Relaxed structures from a DFT study of gaseous Ni(EtCp)H; name: (ethylcyclopentadienyl)hydridonickel

They can include metastable forms and fragments. An ion may have rearranged or come apart. Learned potentials proposed many of the starting structures.

The cation of Ni(EtCp)H (7 C, 10 H and 1 Ni atoms, charge +1, doublet), relaxed in ωB97X-D3(BJ):
18
pbc="F F F"
Ni -1.47 0.306 -1.075
C -1.093 0.98 0.852
C -0.022 0.14 0.321
C 0.573 -1.053 0.995
C 1.23 -2.075 0.073
C 0.512 0.855 -0.84
C -0.199 2.064 -0.98
C -1.187 2.139 0.057
H -1.703 0.731 1.722
H -0.193 -1.521 1.632
H 1.327 -0.631 1.688
H 2.037 -1.631 -0.528
H 0.489 -2.519 -0.612
H 1.671 -2.888 0.666
H 1.325 0.503 -1.475
H -0.051 2.802 -1.77
H -1.911 2.946 0.187
H -1.336 -1.146 -0.915

The anion of Ni(EtCp)H (7 C, 10 H and 1 Ni atoms, charge -1, doublet), relaxed in ωB97X-D3(BJ):
18
pbc="F F F"
Ni -1.312 0.178 -1.509
C -0.978 0.861 0.934
C 0.255 0.319 0.513
C 0.985 -0.838 1.149
C 1.041 -2.089 0.262
C 0.643 1.001 -0.68
C -0.343 1.996 -0.974
C -1.369 1.878 0.011
H -1.563 0.512 1.789
H 0.485 -1.089 2.101
H 2.017 -0.538 1.416
H 1.571 -1.874 -0.68
H 0.024 -2.406 -0.016
H 1.558 -2.925 0.767
H 1.571 0.837 -1.233
H -0.291 2.742 -1.77
H -2.263 2.502 0.085
H -2.032 -1.068 -2.163
